Relaxed surfaces of Ba2Ge (Pnma)

Miller indices refer to the conventional cell with roughly a = 8.5 Å, b = 5.5 Å, c = 10.1 Å. A slab's termination, or an adsorbate's site, needn't be the most stable one. Unless it was free, the lattice is the bulk crystal's, which may come from another functional.

A (101) slab (16 Ba and 8 Ge atoms), relaxed in RPBE with the first 10 atoms held:
24
Lattice="5.5521 0 0 0 13.502 0 0 0 27.1042" pbc="T T F"
Ge 4.164 10.099 11.237
Ba 1.388 8.06 11.747
Ba 4.164 5.188 12.308
Ge 4.164 1.781 12.554
Ba 1.388 12.145 12.554
Ge 1.388 6.132 14.55
Ba 4.164 9.27 14.551
Ba 1.388 2.726 14.796
Ba 4.164 13.356 15.357
Ge 1.388 11.316 15.867
Ba 4.164 2.712 7.591
Ge 1.388 0.569 8.295
Ba 4.164 7.242 8.502
Ba 1.388 10.774 8.458
Ge 1.388 5.743 9.281
Ba 4.164 13.193 9.966
Ba 1.388 2.778 10.754
Ba 4.164 5.136 16.35
Ba 1.388 8.223 17.138
Ge 4.164 2.171 17.823
Ba 1.388 0.672 18.602
Ba 4.164 10.642 18.646
Ge 4.164 7.345 18.809
Ba 1.388 5.202 19.513

A (101) slab (16 Ba and 8 Ge atoms), relaxed in RPBE with the first 16 atoms held:
24
Lattice="5.5521 0 0 0 13.502 0 0 0 27.1042" pbc="T T F"
Ba 4.164 2.712 6.341
Ge 1.388 0.569 7.045
Ba 1.388 10.774 7.208
Ba 4.164 7.242 7.252
Ge 1.388 5.743 8.031
Ba 4.164 13.193 8.716
Ba 1.388 2.778 9.504
Ge 4.164 10.099 9.987
Ba 1.388 8.06 10.497
Ba 4.164 5.188 11.058
Ge 4.164 1.781 11.304
Ba 1.388 12.145 11.304
Ge 1.388 6.132 13.3
Ba 4.164 9.27 13.301
Ba 1.388 2.726 13.546
Ba 4.164 13.356 14.107
Ge 1.388 11.424 14.893
Ba 4.164 5.158 15.102
Ba 1.388 8.238 15.918
Ge 4.164 2.192 16.563
Ba 1.388 0.702 17.37
Ba 4.164 10.689 17.389
Ge 4.164 7.351 17.562
Ba 1.388 5.192 18.256

A (101) slab with N added as an adsorbate (16 Ba, 8 Ge and 1 N atoms), relaxed in RPBE with the first 16 atoms held:
25
Lattice="5.5521 0 0 0 13.502 0 0 0 27.1042" pbc="T T F"
Ba 4.164 2.712 6.341
Ge 1.388 0.569 7.045
Ba 1.388 10.774 7.208
Ba 4.164 7.242 7.252
Ge 1.388 5.743 8.031
Ba 4.164 13.193 8.716
Ba 1.388 2.778 9.504
Ge 4.164 10.099 9.987
Ba 1.388 8.06 10.497
Ba 4.164 5.188 11.058
Ge 4.164 1.781 11.304
Ba 1.388 12.145 11.304
Ge 1.388 6.132 13.3
Ba 4.164 9.27 13.301
Ba 1.388 2.726 13.546
Ba 4.164 13.356 14.107
Ge 1.389 11.388 14.705
Ba 4.162 5.061 15.175
Ba 1.389 8.264 16.011
Ge 4.167 2.118 16.584
N 4.167 0.224 16.911
Ba 4.166 11.199 17.19
Ba 1.39 0.553 17.297
Ge 4.165 7.274 17.589
Ba 1.379 5.259 18.38

A (101) slab with N added as an adsorbate (16 Ba, 8 Ge and 1 N atoms), relaxed in RPBE with the first 16 atoms held:
25
Lattice="5.5521 0 0 0 13.502 0 0 0 27.1042" pbc="T T F"
Ba 4.164 2.712 6.341
Ge 1.388 0.569 7.045
Ba 1.388 10.774 7.208
Ba 4.164 7.242 7.252
Ge 1.388 5.743 8.031
Ba 4.164 13.193 8.716
Ba 1.388 2.778 9.504
Ge 4.164 10.099 9.987
Ba 1.388 8.06 10.497
Ba 4.164 5.188 11.058
Ge 4.164 1.781 11.304
Ba 1.388 12.145 11.304
Ge 1.388 6.132 13.3
Ba 4.164 9.27 13.301
Ba 1.388 2.726 13.546
Ba 4.164 13.356 14.107
Ge 1.388 11.349 14.845
Ba 4.164 5.089 15.007
N 1.388 5.326 15.061
Ba 1.388 8.041 15.92
Ge 4.164 2.086 16.558
Ba 1.388 0.478 17.318
Ba 4.164 10.614 17.335
Ba 1.388 4.711 17.545
Ge 4.164 7.344 17.47

A (101) slab with N added as an adsorbate (16 Ba, 8 Ge and 1 N atoms), relaxed in RPBE with the first 16 atoms held:
25
Lattice="5.5521 0 0 0 13.502 0 0 0 27.1042" pbc="T T F"
Ba 4.164 2.712 6.341
Ge 1.388 0.569 7.045
Ba 1.388 10.774 7.208
Ba 4.164 7.242 7.252
Ge 1.388 5.743 8.031
Ba 4.164 13.193 8.716
Ba 1.388 2.778 9.504
Ge 4.164 10.099 9.987
Ba 1.388 8.06 10.497
Ba 4.164 5.188 11.058
Ge 4.164 1.781 11.304
Ba 1.388 12.145 11.304
Ge 1.388 6.132 13.3
Ba 4.164 9.27 13.301
Ba 1.388 2.726 13.546
Ba 4.164 13.356 14.107
Ge 1.388 11.468 14.829
Ba 4.159 5.466 15.04
Ba 1.39 8.224 15.862
N 4.166 8.256 15.996
Ge 4.169 2.351 16.642
Ba 4.168 10.517 17.177
Ba 1.392 0.565 17.27
Ge 4.172 7.288 17.709
Ba 1.347 4.607 17.959
